Relaxed point defects in ZrTiO4 (P21212)

Each is one defect in a periodic cell, named by the atoms that it adds and removes. Nearby atoms may have rearranged, and its site needn't be the most stable one. Unless it was free, the lattice is the bulk crystal's, which may come from another functional.

One interstitial Li atom (LiO128Ti32Zr32, charge +1), loosely relaxed in r2SCAN:
193
Lattice="9.4759 10.1929 0 9.4759 -10.1929 0 9.4759 0 -11.2964" pbc="T T T"
Zr 14.212 -5.097 -10.865
Zr 18.993 -5.115 -10.874
Zr 14.174 0.02 -10.873
Zr 18.954 0.001 -10.865
Zr 23.694 0.006 -10.862
Zr 18.95 5.09 -10.862
Zr 9.483 0.014 -10.848
Zr 14.206 5.082 -10.85
O 20.041 -6.86 -10.468
O 15.247 -6.821 -10.451
O 13.183 -3.369 -10.452
O 17.943 -3.39 -10.463
O 22.66 -3.382 -10.451
O 10.507 -1.715 -10.451
O 15.224 -1.706 -10.463
O 19.984 -1.727 -10.451
O 17.92 1.725 -10.451
O 22.663 1.73 -10.456
O 13.125 1.764 -10.469
O 19.98 3.365 -10.456
O 17.909 -8.45 -10.438
O 24.719 -1.73 -10.449
O 15.257 3.354 -10.438
O 17.924 6.826 -10.449
O 17.817 -5.997 -9.198
O 15.341 -4.178 -9.187
O 20.083 -4.203 -9.187
O 13.084 -0.894 -9.187
O 17.826 -0.918 -9.187
O 22.564 -0.914 -9.19
O 10.619 0.935 -9.164
O 15.35 0.901 -9.198
O 20.076 0.901 -9.186
O 24.813 0.899 -9.178
Li 11.845 2.55 -9.165
O 13.072 4.161 -9.163
O 17.83 4.197 -9.178
O 22.567 4.195 -9.186
O 15.34 5.997 -9.179
O 20.08 6.01 -9.19
O 17.827 9.292 -9.178
Ti 18.804 -7.615 -8.859
Ti 18.958 -2.566 -8.881
Ti 14.207 -2.529 -8.881
Ti 23.694 -2.548 -8.888
Ti 14.362 2.52 -8.859
Ti 18.96 2.548 -8.873
Ti 23.683 2.548 -8.873
Ti 18.951 7.645 -8.887
Ti 11.851 -5.087 -8.079
Ti 16.549 -5.078 -8.059
Ti 7.075 -0.037 -8.069
Ti 11.826 -0.035 -8.053
Ti 16.616 -0.017 -8.06
Ti 21.317 -0.009 -8.08
Ti 11.866 5.134 -8.053
Ti 16.617 5.135 -8.07
O 15.454 -6.737 -7.761
O 17.704 -3.459 -7.765
O 12.975 -3.442 -7.764
O 20.192 -1.655 -7.764
O 10.72 -1.642 -7.762
O 15.462 -1.637 -7.765
O 17.713 1.64 -7.761
O 22.442 1.639 -7.772
O 12.955 1.681 -7.809
O 10.734 3.415 -7.809
O 20.201 3.457 -7.772
O 12.97 6.738 -7.762
O 17.715 6.749 -7.757
O 15.452 8.54 -7.757
O 8.205 1.633 -7.745
O 15.486 3.464 -7.745
O 15.542 -9.376 -6.493
O 12.876 -5.913 -6.499
O 17.619 -5.939 -6.508
O 10.821 -4.269 -6.499
O 15.557 -4.281 -6.495
O 20.288 -4.283 -6.496
O 8.128 -0.821 -6.49
O 12.878 -0.815 -6.495
O 17.61 -0.815 -6.495
O 22.346 -0.828 -6.499
O 10.823 0.817 -6.482
O 15.547 0.842 -6.509
O 20.291 0.816 -6.499
O 12.868 4.28 -6.482
O 17.624 4.279 -6.493
O 15.562 5.917 -6.491
Zr 16.567 -7.649 -6.069
Zr 11.847 -2.548 -6.076
Zr 16.583 -2.548 -6.091
Zr 21.32 -2.55 -6.075
Zr 11.845 2.549 -6.074
Zr 21.321 2.548 -6.097
Zr 16.6 2.552 -6.069
Zr 16.583 7.645 -6.061
Zr 9.485 -5.09 -5.216
Zr 14.201 -5.091 -5.21
Zr 4.728 -0.007 -5.216
Zr 9.472 0.002 -5.212
Zr 14.224 0.007 -5.214
Zr 18.966 -0.005 -5.211
Zr 9.465 5.089 -5.214
Zr 14.22 5.094 -5.213
O 13.192 -8.46 -4.819
O 10.499 -6.829 -4.82
O 15.242 -6.814 -4.794
O 8.448 -3.368 -4.796
O 13.187 -3.364 -4.801
O 17.918 -3.369 -4.807
O 5.766 -1.728 -4.796
O 10.505 -1.722 -4.803
O 15.248 -1.727 -4.807
O 19.98 -1.733 -4.801
O 8.442 1.729 -4.802
O 13.19 1.729 -4.808
O 17.925 1.717 -4.795
O 10.5 3.368 -4.808
O 15.249 3.366 -4.802
O 13.186 6.818 -4.804
O 13.088 -5.997 -3.545
O 10.61 -4.176 -3.549
O 15.339 -4.188 -3.533
O 8.348 -0.905 -3.534
O 13.096 -0.899 -3.54
O 17.828 -0.908 -3.533
O 5.867 0.904 -3.544
O 10.6 0.908 -3.537
O 15.348 0.905 -3.537
O 20.079 0.901 -3.545
O 8.343 4.192 -3.536
O 13.091 4.189 -3.536
O 17.824 4.192 -3.544
O 10.595 5.996 -3.541
O 15.343 6.001 -3.535
O 13.08 9.273 -3.548
Ti 14.231 -7.649 -3.243
Ti 18.939 -2.562 -3.225
Ti 9.474 -2.539 -3.218
Ti 14.228 -2.534 -3.225
Ti 9.473 2.547 -3.223
Ti 14.218 2.549 -3.223
Ti 18.935 2.553 -3.243
Ti 14.216 7.636 -3.218
Ti 7.117 -5.082 -2.423
Ti 11.869 -5.049 -2.449
Ti 2.345 -0.047 -2.448
Ti 7.097 -0.014 -2.423
Ti 11.847 0.004 -2.433
Ti 16.594 0.003 -2.422
Ti 7.097 5.094 -2.422
Ti 11.844 5.093 -2.434
O 10.716 -6.713 -2.15
O 8.234 -3.446 -2.112
O 12.976 -3.432 -2.12
O 5.981 -1.651 -2.112
O 10.723 -1.638 -2.112
O 15.466 -1.64 -2.11
O 3.498 1.616 -2.15
O 8.229 1.637 -2.113
O 12.973 1.646 -2.118
O 17.713 1.65 -2.114
O 5.977 3.447 -2.113
O 10.718 3.451 -2.118
O 15.462 3.46 -2.113
O 8.225 6.736 -2.11
O 12.968 6.735 -2.112
O 10.715 8.529 -2.12
O 10.799 -9.388 -0.872
O 12.891 -5.901 -0.872
O 10.829 -4.27 -0.857
O 3.385 -0.826 -0.857
O 8.155 -5.916 -0.848
O 6.084 -4.276 -0.842
O 15.548 -4.283 -0.832
O 8.13 -0.82 -0.842
O 12.881 -0.816 -0.848
O 17.618 -0.813 -0.832
O 6.059 0.819 -0.848
O 10.817 0.819 -0.849
O 15.558 0.825 -0.847
O 8.133 4.272 -0.846
O 12.874 4.277 -0.849
O 10.81 5.912 -0.849
Zr 11.845 -7.645 -0.596
Zr 7.119 2.532 -0.454
Zr 16.571 2.564 -0.453
Zr 7.107 -2.548 -0.413
Zr 11.849 -2.536 -0.433
Zr 16.584 -2.548 -0.438
Zr 11.846 2.548 -0.44
Zr 11.841 7.633 -0.433
